Relaxed structures from a DFT study of these cases:
- an As dangling bond (backed by two Ga) with added H near the interface of Al2O3 on As-terminated GaAs(001)
- an As dangling bond (backed by two Ga) near the interface of Al2O3 on As-terminated GaAs(001)

They can include metastable forms and reference structures, such as a clean host or a free molecule. Learned potentials proposed many of the starting structures, and made any amorphous part.

A periodic cell (Al56As56Ga48H5O78, net moment 1 μB), relaxed in r2SCAN:
243
Lattice="11.3358 0 0 0 11.3358 0 -0.0883 -0.3394 31.3893" pbc="T T T"
As 9.618 3.469 0.047
As 3.637 3.527 0.261
As 1.119 6.533 0.267
As 7.537 7.305 0.302
As 0.865 0.404 0.376
H 0.054 5.477 0.509
As 10.32 10.025 0.552
As 4.849 10.153 0.735
As 6.558 0.589 0.917
Ga 8.572 5.283 1.4
Ga 11.152 2.52 1.626
Ga 2.706 5.273 1.685
Ga 5.373 2.678 1.757
Ga 0.032 8.072 1.811
Ga 5.892 8.172 1.866
Ga 2.747 11.02 1.885
Ga 8.571 10.945 2.078
As 7.067 3.973 3.007
As 4.231 6.742 3.049
As 1.318 3.851 3.139
As 9.837 6.683 3.12
As 4.114 1.164 3.283
As 9.928 1.166 3.301
As 1.434 9.487 3.253
As 7.14 9.53 3.435
Ga 5.644 5.329 4.499
Ga 11.279 5.296 4.544
Ga 8.401 2.579 4.591
Ga 2.862 8.074 4.621
Ga -0.006 10.974 4.639
Ga 5.6 11.023 4.644
Ga 2.693 2.541 4.679
Ga 8.546 8.054 4.715
As 7.023 1.104 6.011
As 9.866 3.948 6.016
As 4.192 3.966 5.991
As 1.384 6.689 6.001
As 7.009 6.707 6.043
As 4.204 9.567 6.038
As 1.357 1.061 6.09
As 9.926 9.557 6.066
Ga 5.541 2.485 7.392
Ga 8.489 5.378 7.444
Ga 0.016 8.136 7.446
Ga 8.465 11.005 7.44
Ga 11.247 2.489 7.462
Ga 2.79 5.33 7.467
Ga 5.627 8.168 7.457
Ga 2.791 10.973 7.482
H 8.148 2.759 7.846
As 7.196 3.73 8.739
As 9.884 1.046 8.906
As 4.21 1.076 8.876
As 1.37 3.886 8.869
As 4.217 6.749 8.876
As 9.904 6.762 8.874
As 1.402 9.529 8.89
As 7.061 9.575 8.867
Ga 2.793 2.483 10.306
Ga 5.653 5.337 10.279
Ga 11.29 5.306 10.283
Ga 2.811 8.141 10.326
Ga 8.478 8.158 10.301
Ga 11.305 10.931 10.284
Ga 5.661 11.013 10.285
Ga 8.499 2.431 10.399
As 1.383 1.02 11.681
As 4.23 3.933 11.693
As 9.85 3.951 11.741
As 1.379 6.695 11.716
As 7.082 6.729 11.73
As 4.236 9.601 11.691
As 9.869 9.553 11.741
As 7.064 1.041 11.783
Ga 11.256 2.436 13.026
Ga 5.672 2.564 13.115
Ga 11.257 8.073 13.117
Ga 5.68 8.21 13.081
Ga 2.83 10.998 13.143
Ga 2.798 5.299 13.162
Ga 8.488 10.958 13.231
Ga 8.44 5.332 13.256
As 1.357 3.758 14.445
As 9.945 1.082 14.549
As 4.251 1.181 14.492
As 4.284 6.803 14.498
As 1.377 9.484 14.461
As 7.029 9.527 14.63
As 7.028 3.883 14.689
As 9.904 6.722 14.678
Ga 11.222 5.024 15.913
Ga 2.825 8.169 15.921
Ga 0.108 10.966 15.906
Ga 5.655 11.127 15.912
Ga 2.793 2.486 16
Ga 5.48 5.305 16.027
Ga 8.528 2.424 16.088
Ga 8.533 8.215 16.134
As 1.913 6.056 17.015
As 9.575 10.139 17.149
As 3.698 10.19 17.159
As 1.846 0.603 17.401
As 3.696 4.337 17.445
As 10.12 3.58 17.51
As 7.044 6.681 17.508
As 7.034 1.017 17.551
H 5.937 2.103 17.725
H 1.428 6.289 18.433
Al 8.697 5.206 18.591
Al 10.04 9.838 19.416
Al 4.243 10.256 19.506
O 9.739 6.111 19.688
Al 6.399 7.39 19.727
O 10.905 8.326 19.96
O 5.072 8.729 20.023
O 5.308 0.285 20.095
O 8.41 10.131 20.122
O 8.183 4.34 20.156
O 2.24 7.492 20.234
O 2.576 10.308 20.18
Al 7.269 0.126 20.283
O 2.726 1.986 20.263
Al 1.478 0.568 20.406
O 5.477 3.244 20.421
Al 1.195 9.071 20.395
O 0.063 10.651 20.414
O 5.131 6.253 20.453
O 8.255 1.602 20.562
Al 4.441 1.791 20.574
O 0.258 1.96 20.605
O 0.356 4.628 20.619
Al 3.946 7.548 20.709
Al 7.243 3.067 20.814
O 2.843 4.682 20.806
Al 1.548 5.91 20.779
O 7.75 7.742 20.793
Al 1.534 3.265 20.937
Al 9.889 4.756 20.922
Al 9.598 7.419 20.918
Al 4.593 4.695 21.133
Al 9.984 1.66 21.284
Al 7.876 9.238 21.86
O 9.696 3.268 22.068
O 7.205 10.92 22.116
O 9.743 6.054 22.171
O 9.611 8.903 22.15
O 1.068 9.053 22.172
O 1.771 0.615 22.281
O 4.397 1.697 22.346
O 3.769 7.712 22.444
Al 10.939 10.125 22.386
O 10.144 0.404 22.497
O 1.327 6.366 22.502
O 7.009 2.906 22.593
O 1.483 3.44 22.884
O 4.849 4.531 22.85
O 4.148 10.241 22.948
Al 3.403 0.386 23.019
Al 2.074 7.908 23.019
O 6.686 8.522 23.165
Al 4.944 8.806 23.266
Al 5.447 2.604 23.445
Al 8.57 3.061 23.418
Al 1.345 1.796 23.568
Al 7.513 0.224 23.748
Al 1.313 5.056 23.695
Al 9.539 5.935 23.895
O 8.636 1.548 24.233
O 11.211 10.335 24.19
O 6.013 0.937 24.365
O 8.495 4.51 24.367
Al 10.048 0.41 24.534
O 2.741 1.127 24.496
O 8.753 7.39 24.455
O -0.035 1.804 24.608
Al 4.603 5.058 24.585
O 11.103 5.368 24.643
O 2.76 5.605 24.584
O 8.658 10.413 24.558
O 2.063 8.481 24.675
Al 6.743 7.663 24.816
O 4.946 3.319 24.946
O 4.93 8.235 24.937
O 6.289 5.931 25.019
Al 9.118 8.887 25.337
Al 0.782 9.52 25.401
Al 7.504 4.892 25.837
Al 3.491 8.998 25.807
O 4.252 10.592 25.949
Al 5.614 0.364 25.998
Al 2.857 0.545 26.186
O 7.571 8.52 26.261
O 10.729 8.747 26.288
Al -0.018 1.988 26.389
Al 2.733 6.031 26.375
O 1.911 10.348 26.401
O 10.304 0.516 26.502
O 4.152 5.041 26.484
Al 10.825 5.12 26.474
O 8.996 5.624 26.607
Al 4.73 3.385 26.723
O 4.461 1.514 26.836
O 1.708 1.873 26.817
O 6.992 0.056 26.929
O 10.616 3.469 26.96
O 6.559 3.829 26.956
O 1.137 5.613 26.961
O 3.169 7.679 26.966
Al 7.708 8.401 27.987
Al 11.115 8.682 28.107
Al 10.329 0.316 28.273
O 3.757 3.153 28.418
Al 8.837 5.659 28.387
O 7.418 6.734 28.483
Al 6.942 0.135 28.646
Al 1.726 2.362 28.564
O 9.404 8.6 28.616
Al 4.444 1.397 28.745
O 11.202 1.773 28.725
Al 6.818 3.569 28.73
O 10.551 5.515 28.675
O 1.042 7.621 28.68
O 0.192 10.34 28.662
Al 2.962 7.708 28.759
O 8.487 4.021 28.871
Al 1.047 5.74 28.903
O 5.14 -0.24 28.991
O 6.238 1.929 28.987
O 8.802 0.012 29.113
O 2.66 0.889 29.064
Al 10.541 3.538 29.071
O 1.065 3.897 29.145
O 2.912 5.897 29.072
O 7.105 9.533 29.223
O 4.843 7.789 29.287
O 5.665 4.857 29.387
O 2.943 9.429 29.372
Al 3.907 4.489 29.627
Al 1.749 10.744 29.553
Al 6.105 6.566 29.735
Al 4.759 9.546 29.736
Al 8.797 9.725 29.958
H 6.844 0.42 30.85

A periodic cell (Al56As56Ga48H5O78, net moment 1 μB), relaxed in r2SCAN:
243
Lattice="11.3358 0 0 0 11.3358 0 -0.0883 -0.3394 31.3893" pbc="T T T"
As 9.639 3.445 0.033
As 3.649 3.54 0.267
As 1.097 6.537 0.255
As 7.514 7.242 0.304
As 1.085 0.511 0.401
H 0.041 5.478 0.52
As 10.267 10.058 0.494
As 4.904 10.156 0.712
As 6.59 0.606 0.901
Ga 8.57 5.248 1.371
Ga 11.236 2.481 1.542
Ga 5.401 2.678 1.735
Ga 2.705 5.293 1.667
Ga 11.306 8.139 1.724
Ga 5.909 8.178 1.85
Ga 2.852 11.074 1.863
Ga 8.585 10.921 2.022
As 7.09 3.963 3.003
As 4.236 6.757 3.035
As 1.315 3.858 3.117
As 9.85 6.687 3.087
As 9.956 1.159 3.243
As 1.46 9.51 3.179
As 4.186 1.182 3.307
As 7.149 9.547 3.428
Ga 8.445 2.557 4.538
Ga 5.658 5.338 4.454
Ga 11.285 5.312 4.514
Ga 2.701 2.548 4.631
Ga 2.853 8.099 4.573
Ga 0.023 10.976 4.571
Ga 8.567 8.061 4.669
Ga 5.638 11.035 4.659
As 4.198 3.971 5.946
As 7.088 1.119 6.024
As 9.882 3.921 6.003
As 1.399 6.699 5.978
As 7.034 6.708 6.01
As 4.218 9.568 6.02
As 9.957 9.56 6.029
As 1.381 1.057 6.055
Ga 5.55 2.489 7.324
Ga 11.306 2.503 7.423
Ga 2.812 5.339 7.428
Ga 8.53 5.372 7.393
Ga 0.03 8.139 7.412
Ga 5.647 8.167 7.419
Ga 8.487 10.973 7.413
Ga 2.817 10.982 7.453
As 6.835 4.115 8.661
As 1.409 3.891 8.849
As 7.084 9.561 8.849
As 9.946 1.02 8.853
As 4.247 1.087 8.853
As 4.198 6.794 8.857
As 9.923 6.754 8.852
As 1.413 9.541 8.865
H 7.566 3.127 9.583
Ga -0.002 5.316 10.245
Ga 5.68 10.999 10.248
Ga 2.822 2.483 10.28
Ga 5.576 5.428 10.319
Ga 8.501 8.15 10.277
Ga 2.807 8.171 10.315
Ga 0.007 10.916 10.288
Ga 8.785 2.185 10.607
As 1.413 1.027 11.67
As 4.24 3.931 11.694
As 9.9 3.978 11.748
As 1.397 6.701 11.708
As 7.1 6.739 11.723
As 9.884 9.545 11.733
As 4.255 9.611 11.681
As 7.069 1.002 11.804
Ga -0.035 2.433 13.041
Ga 5.7 2.581 13.12
Ga 11.275 8.072 13.114
Ga 5.695 8.217 13.076
Ga 2.851 11.002 13.137
Ga 2.816 5.309 13.16
Ga 8.437 5.334 13.264
Ga 8.514 10.924 13.258
As 1.382 3.773 14.448
As 9.966 1.08 14.546
As 4.272 1.186 14.479
As 4.301 6.812 14.494
As 1.394 9.488 14.452
As 7.036 9.516 14.642
As 7.045 3.889 14.697
As 9.913 6.727 14.672
Ga 11.234 5.033 15.913
Ga 2.844 8.181 15.918
Ga 0.128 10.963 15.908
Ga 5.669 11.137 15.912
Ga 2.815 2.489 15.996
Ga 5.493 5.319 16.033
Ga 8.546 2.421 16.09
Ga 8.546 8.212 16.151
As 1.926 6.072 17.003
As 9.591 10.141 17.151
As 3.714 10.2 17.161
As 1.864 0.612 17.389
As 3.705 4.348 17.44
As 7.041 1.032 17.54
As 10.133 3.588 17.504
As 7.05 6.682 17.517
H 5.948 2.126 17.69
H 1.451 6.32 18.417
Al 8.7 5.201 18.602
Al 10.026 9.842 19.431
Al 4.234 10.261 19.521
O 9.734 6.106 19.7
Al 6.382 7.392 19.737
O 10.887 8.327 19.962
O 5.055 8.728 20.025
O 5.307 0.291 20.099
O 8.39 10.13 20.118
O 8.181 4.33 20.154
O 2.22 7.485 20.239
O 2.562 10.308 20.18
Al 7.256 0.121 20.324
O 2.712 1.979 20.272
Al 1.465 0.565 20.444
O 5.467 3.247 20.423
Al 1.176 9.07 20.405
O 0.055 10.652 20.413
O 5.113 6.256 20.453
O 8.241 1.599 20.57
Al 4.429 1.794 20.586
O 0.245 1.958 20.617
O 0.345 4.625 20.631
Al 3.926 7.551 20.718
Al 7.233 3.068 20.825
O 2.832 4.676 20.814
Al 1.537 5.905 20.805
O 7.738 7.739 20.797
Al 9.88 4.754 20.942
Al 9.587 7.417 20.928
Al 1.521 3.26 20.961
Al 4.582 4.696 21.141
Al 9.972 1.656 21.301
Al 7.859 9.226 21.88
O 9.682 3.266 22.078
O 7.199 10.914 22.131
O 9.731 6.055 22.183
O 9.596 8.901 22.15
O 1.051 9.05 22.179
O 1.758 0.619 22.303
O 4.381 1.708 22.353
Al 10.921 10.118 22.414
O 10.131 0.396 22.504
O 1.311 6.363 22.52
O 3.746 7.718 22.45
O 6.998 2.91 22.599
O 1.465 3.439 22.904
O 4.842 4.542 22.854
O 4.149 10.254 22.912
Al 3.396 0.393 23.038
Al 2.054 7.907 23.04
O 6.662 8.518 23.163
Al 4.921 8.815 23.273
Al 8.558 3.061 23.433
Al 5.436 2.609 23.454
Al 1.328 1.795 23.602
Al 1.297 5.057 23.724
Al 7.501 0.221 23.767
Al 9.529 5.939 23.913
O 8.623 1.544 24.243
O 11.193 10.327 24.21
O 5.995 0.943 24.358
O 8.48 4.515 24.369
O 2.733 1.127 24.512
O 8.744 7.401 24.454
Al 10.031 0.404 24.571
O -0.057 1.794 24.635
Al 4.59 5.069 24.592
O 2.751 5.617 24.594
O 8.643 10.407 24.566
O 11.089 5.375 24.661
O 2.045 8.492 24.687
Al 6.722 7.67 24.82
O 4.925 3.328 24.946
O 4.909 8.249 24.941
O 6.274 5.939 25.015
Al 9.104 8.885 25.36
Al 0.762 9.52 25.431
Al 7.49 4.902 25.839
Al 3.469 9.012 25.826
O 4.236 10.604 25.947
Al 5.595 0.376 25.995
Al 2.84 0.559 26.211
O 7.544 8.519 26.257
O 10.711 8.748 26.315
Al -0.049 1.979 26.431
Al 2.728 6.038 26.395
O 1.901 10.354 26.413
O 10.28 0.494 26.519
O 4.152 5.054 26.486
Al 10.811 5.134 26.508
O 8.975 5.64 26.604
Al 4.72 3.396 26.725
O 4.454 1.531 26.829
O 1.691 1.901 26.802
O 6.983 0.068 26.908
O 6.552 3.829 26.944
O 10.582 3.475 26.964
O 1.134 5.612 26.967
O 3.157 7.689 26.977
Al 7.673 8.387 27.982
Al 11.086 8.686 28.15
Al 10.303 0.288 28.302
O 3.734 3.161 28.415
Al 8.82 5.67 28.387
O 7.389 6.722 28.48
Al 6.93 0.147 28.626
Al 1.73 2.374 28.552
O 10.541 5.529 28.641
O 9.359 8.599 28.616
Al 4.438 1.407 28.735
O 11.182 1.766 28.69
Al 6.813 3.573 28.719
O 1.03 7.626 28.695
O 0.191 10.34 28.695
Al 2.954 7.716 28.776
O 8.48 4.029 28.867
Al 1.036 5.744 28.918
O 5.136 -0.222 28.979
O 2.667 0.886 28.989
O 6.231 1.938 28.972
O 8.757 -0.023 29.111
Al 10.521 3.531 29.053
O 1.042 3.894 29.139
O 2.9 5.897 29.069
O 7.021 9.507 29.199
O 4.829 7.77 29.29
O 5.65 4.843 29.363
O 2.964 9.438 29.375
Al 3.898 4.494 29.628
Al 1.774 10.761 29.565
Al 6.081 6.545 29.741
Al 4.809 9.539 29.707
Al 8.704 9.685 29.997
H 6.879 0.462 30.838

A periodic cell (Al56As56Ga48H5O78, charge +1), relaxed in r2SCAN:
243
Lattice="11.3358 0 0 0 11.3358 0 -0.0883 -0.3394 31.3893" pbc="T T T"
As 9.616 3.474 0.046
As 3.628 3.534 0.266
As 1.115 6.543 0.268
As 7.534 7.308 0.308
As 0.864 0.409 0.374
H 0.049 5.488 0.515
As 10.316 10.035 0.556
As 4.847 10.159 0.731
As 6.553 0.597 0.915
Ga 8.572 5.288 1.389
Ga 11.152 2.523 1.614
Ga 5.369 2.683 1.748
Ga 2.701 5.283 1.679
Ga 0.03 8.082 1.806
Ga 5.89 8.183 1.862
Ga 2.746 11.026 1.877
Ga 8.567 10.959 2.071
As 7.065 3.98 2.998
As 4.227 6.752 3.042
As 1.312 3.857 3.136
As 9.836 6.69 3.118
As 4.112 1.17 3.28
As 9.925 1.177 3.299
As 1.431 9.496 3.252
As 7.138 9.543 3.432
Ga 5.641 5.337 4.476
Ga 11.278 5.304 4.534
Ga 8.396 2.592 4.576
Ga 2.861 8.081 4.608
Ga -0.009 10.985 4.626
Ga 5.595 11.03 4.634
Ga 2.686 2.544 4.665
Ga 8.552 8.069 4.699
As 7.021 1.116 6.006
As 4.192 3.97 5.972
As 9.856 3.961 6.017
As 1.385 6.697 5.995
As 7.007 6.72 6.021
As 4.201 9.575 6.031
As 1.351 1.071 6.083
As 9.925 9.57 6.059
Ga 5.523 2.487 7.372
Ga 2.776 5.311 7.443
Ga 8.488 5.415 7.428
Ga 0.016 8.146 7.428
Ga 5.654 8.196 7.431
Ga 8.47 11.019 7.43
Ga 11.242 2.494 7.453
Ga 2.787 10.982 7.466
H 8.051 2.936 7.938
As 7.129 3.795 8.781
As 4.207 6.771 8.834
As 9.89 1.049 8.913
As 4.212 1.076 8.865
As 1.359 3.895 8.86
As 9.912 6.77 8.866
As 1.402 9.537 8.876
As 7.063 9.597 8.857
Ga 2.775 2.476 10.269
Ga 11.294 5.318 10.281
Ga 2.8 8.163 10.33
Ga 8.496 8.19 10.264
Ga -0.023 10.933 10.289
Ga 5.659 11.022 10.281
Ga 8.506 2.429 10.409
Ga 5.433 5.583 10.527
As 1.388 1.029 11.675
As 4.212 3.897 11.708
As 9.853 3.961 11.732
As 1.383 6.702 11.713
As 7.129 6.771 11.748
As 4.238 9.612 11.687
As 9.873 9.557 11.738
As 7.068 1.041 11.778
Ga 11.257 2.44 13.021
Ga 5.702 2.559 13.133
Ga 11.263 8.082 13.118
Ga 5.676 8.242 13.1
Ga 2.83 11.007 13.143
Ga 2.789 5.317 13.181
Ga 8.5 10.965 13.232
Ga 8.456 5.318 13.276
As 1.36 3.759 14.439
As 9.954 1.087 14.544
As 4.253 1.188 14.483
As 4.293 6.812 14.498
As 1.382 9.492 14.457
As 7.044 9.54 14.634
As 7.034 3.893 14.697
As 9.909 6.732 14.675
Ga 11.231 5.036 15.909
Ga 2.833 8.185 15.922
Ga 0.116 10.97 15.908
Ga 5.66 11.142 15.909
Ga 2.799 2.492 16.001
Ga 5.489 5.32 16.038
Ga 8.539 2.425 16.087
Ga 8.542 8.22 16.148
As 1.918 6.074 17.001
As 9.58 10.148 17.148
As 3.709 10.202 17.156
As 1.854 0.61 17.394
As 3.696 4.35 17.44
As 7.037 1.035 17.536
As 10.136 3.583 17.496
As 7.054 6.683 17.509
H 5.944 2.129 17.691
H 1.434 6.322 18.412
Al 8.707 5.201 18.592
Al 10.037 9.842 19.423
Al 4.249 10.257 19.513
O 9.745 6.107 19.686
Al 6.399 7.39 19.732
O 10.902 8.327 19.951
O 5.071 8.725 20.017
O 5.321 0.285 20.095
O 8.193 4.329 20.145
O 8.404 10.129 20.118
O 2.238 7.486 20.228
O 2.577 10.307 20.171
Al 7.268 0.119 20.319
O 2.73 1.979 20.26
Al 1.481 0.564 20.421
O 5.481 3.244 20.418
O 5.132 6.251 20.449
Al 1.193 9.068 20.393
O 0.066 10.651 20.41
O 8.255 1.596 20.562
Al 4.446 1.791 20.578
O 0.262 1.957 20.605
O 0.361 4.625 20.615
Al 3.944 7.545 20.708
Al 7.247 3.065 20.815
O 2.848 4.678 20.803
Al 1.552 5.905 20.787
O 7.754 7.738 20.792
Al 1.538 3.261 20.938
Al 9.895 4.753 20.925
Al 9.602 7.416 20.915
Al 4.598 4.693 21.136
Al 9.987 1.657 21.287
Al 7.877 9.225 21.872
O 9.697 3.266 22.067
O 9.614 8.899 22.146
O 7.211 10.911 22.129
O 9.745 6.053 22.169
O 1.069 9.049 22.168
O 1.778 0.611 22.284
O 4.4 1.698 22.347
O 3.768 7.71 22.442
Al 10.941 10.12 22.393
O 10.147 0.399 22.497
O 1.329 6.364 22.505
O 7.012 2.905 22.592
O 1.488 3.437 22.881
O 4.854 4.53 22.852
O 4.161 10.24 22.927
Al 3.412 0.383 23.024
Al 2.075 7.906 23.023
O 6.686 8.513 23.165
Al 4.944 8.802 23.266
Al 5.451 2.605 23.447
Al 8.572 3.059 23.42
Al 1.351 1.794 23.57
Al 1.317 5.052 23.697
Al 7.517 0.221 23.76
Al 9.54 5.934 23.893
O 8.641 1.545 24.235
O 11.217 10.335 24.193
O 6.014 0.937 24.365
O 8.498 4.509 24.368
Al 10.053 0.408 24.537
O 2.745 1.124 24.498
O 8.756 7.389 24.456
O -0.031 1.804 24.607
Al 4.606 5.058 24.588
O 11.105 5.363 24.64
O 2.763 5.605 24.585
O 8.664 10.409 24.562
O 2.067 8.485 24.676
Al 6.744 7.659 24.82
O 4.948 3.319 24.948
O 4.931 8.234 24.937
O 6.29 5.928 25.022
Al 9.12 8.883 25.343
Al 0.786 9.52 25.407
Al 7.506 4.89 25.838
Al 3.494 8.996 25.81
O 4.252 10.592 25.943
Al 5.613 0.363 25.998
Al 2.858 0.543 26.188
O 7.573 8.515 26.265
O 10.732 8.746 26.292
Al -0.014 1.988 26.387
Al 2.734 6.03 26.375
O 1.913 10.348 26.411
O 10.308 0.516 26.503
O 4.152 5.039 26.487
Al 10.826 5.118 26.467
O 9.001 5.622 26.608
Al 4.732 3.384 26.723
O 4.462 1.513 26.837
O 1.71 1.873 26.82
O 6.994 0.054 26.925
O 10.621 3.469 26.965
O 6.56 3.828 26.958
O 1.135 5.614 26.96
O 3.171 7.678 26.969
Al 7.709 8.398 27.991
Al 11.117 8.681 28.109
Al 10.331 0.318 28.274
O 3.762 3.151 28.422
Al 8.841 5.656 28.388
O 7.423 6.731 28.49
Al 6.944 0.137 28.641
Al 1.726 2.361 28.566
O 9.405 8.6 28.621
Al 4.446 1.395 28.743
O 11.204 1.773 28.732
Al 6.82 3.567 28.731
O 10.552 5.513 28.685
O 1.043 7.62 28.684
O 0.192 10.339 28.668
Al 2.962 7.707 28.762
O 8.491 4.018 28.874
Al 1.047 5.738 28.895
O 5.144 -0.241 28.989
O 6.241 1.927 28.99
O 8.803 0.015 29.113
O 2.663 0.89 29.07
Al 10.544 3.541 29.061
O 1.069 3.897 29.147
O 2.911 5.897 29.076
O 7.106 9.531 29.229
O 4.846 7.786 29.291
O 5.667 4.854 29.395
O 2.948 9.429 29.375
Al 1.753 10.743 29.547
Al 3.908 4.49 29.625
Al 6.107 6.564 29.735
Al 4.766 9.545 29.729
Al 8.8 9.73 29.952
H 6.84 0.433 30.851

A periodic cell (Al56As56Ga48H5O78, charge +1), relaxed in r2SCAN:
243
Lattice="11.3358 0 0 0 11.3358 0 -0.0883 -0.3394 31.3893" pbc="T T T"
As 9.629 3.461 0.035
As 3.634 3.531 0.265
As 1.125 6.532 0.261
As 7.539 7.301 0.304
As 0.873 0.401 0.367
H 0.061 5.475 0.506
As 10.325 10.025 0.545
As 4.858 10.151 0.724
As 6.566 0.589 0.908
Ga 8.579 5.273 1.372
Ga 11.17 2.517 1.604
Ga 5.386 2.681 1.733
Ga 2.708 5.278 1.683
Ga 0.038 8.071 1.794
Ga 5.899 8.178 1.863
Ga 2.76 11.019 1.866
Ga 8.576 10.942 2.066
As 7.075 3.975 2.994
As 4.24 6.743 3.043
As 1.321 3.851 3.143
As 9.844 6.668 3.094
As 1.446 9.485 3.235
As 4.134 1.166 3.262
As 9.939 1.166 3.282
As 7.146 9.538 3.44
Ga 5.652 5.328 4.483
Ga 11.277 5.301 4.537
Ga 8.413 2.574 4.555
Ga 2.871 8.075 4.602
Ga 0.007 10.974 4.602
Ga 5.603 11.039 4.64
Ga 2.732 2.55 4.653
Ga 8.545 8.018 4.675
As 1.396 1.054 6.045
As 7.047 1.126 6.011
As 9.845 3.942 6.014
As 4.231 3.954 5.992
As 1.399 6.683 5.987
As 7.026 6.685 6.037
As 9.948 9.513 6.002
As 4.217 9.566 6.023
Ga 8.436 10.91 7.326
Ga -0.006 2.544 7.372
Ga 5.605 2.51 7.422
Ga 2.813 5.327 7.443
Ga 0.026 8.123 7.421
Ga 5.641 8.162 7.431
Ga 8.472 5.336 7.468
Ga 2.813 10.977 7.461
As 10.082 0.846 8.647
As 9.893 6.768 8.847
As 4.216 1.099 8.853
As 1.377 3.908 8.861
As 6.988 3.958 8.858
As 4.209 6.771 8.859
As 1.427 9.515 8.862
As 7.057 9.582 8.852
H 9.151 1.633 9.579
Ga 2.798 2.5 10.288
Ga 5.605 5.396 10.297
Ga 11.293 5.351 10.255
Ga 2.82 8.15 10.32
Ga 8.474 8.164 10.278
Ga 0.031 10.875 10.311
Ga 5.641 11.03 10.254
Ga 8.146 2.813 10.619
As 1.377 1.05 11.663
As 4.207 3.962 11.69
As 1.372 6.721 11.71
As 7.068 6.763 11.722
As 4.231 9.627 11.681
As 9.851 9.567 11.726
As 7.021 1.052 11.795
As 9.864 4.025 11.766
Ga 11.238 2.442 13.024
Ga 5.629 2.599 13.138
Ga 11.249 8.099 13.114
Ga 5.67 8.241 13.079
Ga 2.817 11.02 13.134
Ga 2.785 5.328 13.164
Ga 8.498 10.986 13.236
Ga 8.42 5.396 13.285
As 1.341 3.783 14.425
As 4.222 1.201 14.491
As 4.278 6.83 14.491
As 1.37 9.508 14.45
As 9.939 1.104 14.552
As 7.022 9.556 14.617
As 7.016 3.916 14.682
As 9.898 6.768 14.688
Ga 11.213 5.049 15.902
Ga 2.822 8.197 15.915
Ga 0.105 10.98 15.908
Ga 5.647 11.157 15.903
Ga 2.769 2.513 15.998
Ga 5.471 5.337 16.031
Ga 8.511 2.451 16.081
Ga 8.521 8.252 16.147
As 1.899 6.089 16.994
As 3.698 10.212 17.151
As 9.565 10.176 17.151
As 1.841 0.621 17.392
As 3.676 4.366 17.432
As 7.016 1.055 17.531
As 10.12 3.595 17.487
As 7.044 6.696 17.503
H 5.916 2.142 17.684
H 1.414 6.337 18.404
Al 8.696 5.21 18.587
Al 10.031 9.846 19.42
Al 4.242 10.259 19.507
O 9.74 6.11 19.681
Al 6.393 7.394 19.728
O 10.897 8.331 19.945
O 5.064 8.728 20.013
O 5.315 0.285 20.092
O 8.186 4.334 20.142
O 8.396 10.131 20.114
O 2.233 7.486 20.224
O 2.571 10.308 20.166
Al 7.262 0.121 20.317
O 2.726 1.981 20.256
Al 1.477 0.566 20.416
O 5.476 3.245 20.414
O 5.129 6.253 20.445
Al 1.188 9.069 20.388
O 0.06 10.653 20.409
O 8.251 1.597 20.557
Al 4.442 1.792 20.573
O 0.258 1.959 20.601
O 0.356 4.627 20.61
Al 3.939 7.546 20.702
Al 7.243 3.067 20.81
O 2.844 4.679 20.801
Al 1.548 5.906 20.783
O 7.749 7.739 20.788
Al 1.535 3.263 20.933
Al 9.89 4.755 20.919
Al 9.598 7.418 20.911
Al 4.594 4.695 21.132
Al 9.984 1.658 21.282
Al 7.873 9.227 21.867
O 9.693 3.268 22.06
O 9.611 8.902 22.141
O 7.207 10.913 22.126
O 9.743 6.054 22.164
O 1.065 9.049 22.163
O 1.775 0.612 22.28
O 4.398 1.697 22.342
O 3.764 7.71 22.437
Al 10.938 10.122 22.387
O 10.143 0.401 22.494
O 1.325 6.364 22.502
O 7.01 2.904 22.587
O 4.852 4.53 22.847
O 1.485 3.438 22.877
O 4.156 10.239 22.928
Al 3.409 0.382 23.018
Al 2.072 7.907 23.017
O 6.684 8.513 23.161
Al 4.941 8.801 23.262
Al 5.449 2.603 23.442
Al 8.57 3.059 23.414
Al 1.349 1.795 23.566
Al 1.314 5.052 23.693
Al 7.516 0.222 23.757
Al 9.539 5.933 23.889
O 8.639 1.547 24.232
O 11.215 10.335 24.187
O 6.013 0.936 24.362
O 8.496 4.509 24.362
Al 10.051 0.409 24.532
O 2.744 1.124 24.493
O 8.755 7.388 24.451
O -0.032 1.805 24.604
Al 4.605 5.057 24.582
O 11.103 5.363 24.637
O 2.762 5.604 24.579
O 8.662 10.41 24.558
O 2.065 8.484 24.671
Al 6.742 7.659 24.815
O 4.948 3.318 24.943
O 4.929 8.232 24.933
O 6.288 5.928 25.018
Al 9.12 8.883 25.337
Al 0.784 9.52 25.4
Al 7.504 4.888 25.832
Al 3.493 8.995 25.804
O 4.253 10.589 25.942
Al 5.614 0.361 25.994
Al 2.858 0.542 26.182
O 7.572 8.514 26.259
O 10.732 8.744 26.285
Al -0.013 1.986 26.383
Al 2.734 6.028 26.368
O 1.912 10.347 26.405
O 10.309 0.514 26.497
O 4.151 5.037 26.483
Al 10.826 5.117 26.465
O 8.998 5.619 26.604
Al 4.731 3.382 26.718
O 4.463 1.511 26.833
O 1.713 1.872 26.813
O 6.995 0.053 26.922
O 10.621 3.466 26.963
O 6.559 3.826 26.954
O 1.137 5.61 26.955
O 3.17 7.676 26.963
Al 7.71 8.393 27.984
Al 11.118 8.677 28.101
Al 10.334 0.314 28.267
O 3.76 3.147 28.419
Al 8.841 5.652 28.383
O 7.424 6.728 28.486
Al 6.948 0.134 28.637
Al 1.733 2.36 28.559
O 9.407 8.594 28.613
Al 4.449 1.391 28.737
O 11.209 1.768 28.724
Al 6.82 3.564 28.725
O 10.554 5.51 28.675
O 1.044 7.616 28.679
O 0.193 10.335 28.661
Al 2.964 7.703 28.755
O 8.49 4.014 28.871
Al 1.05 5.734 28.889
O 5.146 -0.245 28.986
O 6.242 1.924 28.987
O 8.807 0.01 29.107
O 2.666 0.886 29.063
Al 10.548 3.534 29.051
O 1.071 3.893 29.141
O 2.913 5.894 29.072
O 7.109 9.527 29.222
O 4.847 7.783 29.284
O 5.667 4.851 29.391
O 2.949 9.424 29.369
Al 1.755 10.739 29.537
Al 3.908 4.487 29.621
Al 6.108 6.561 29.731
Al 4.766 9.54 29.723
Al 8.804 9.724 29.945
H 6.865 0.409 30.844
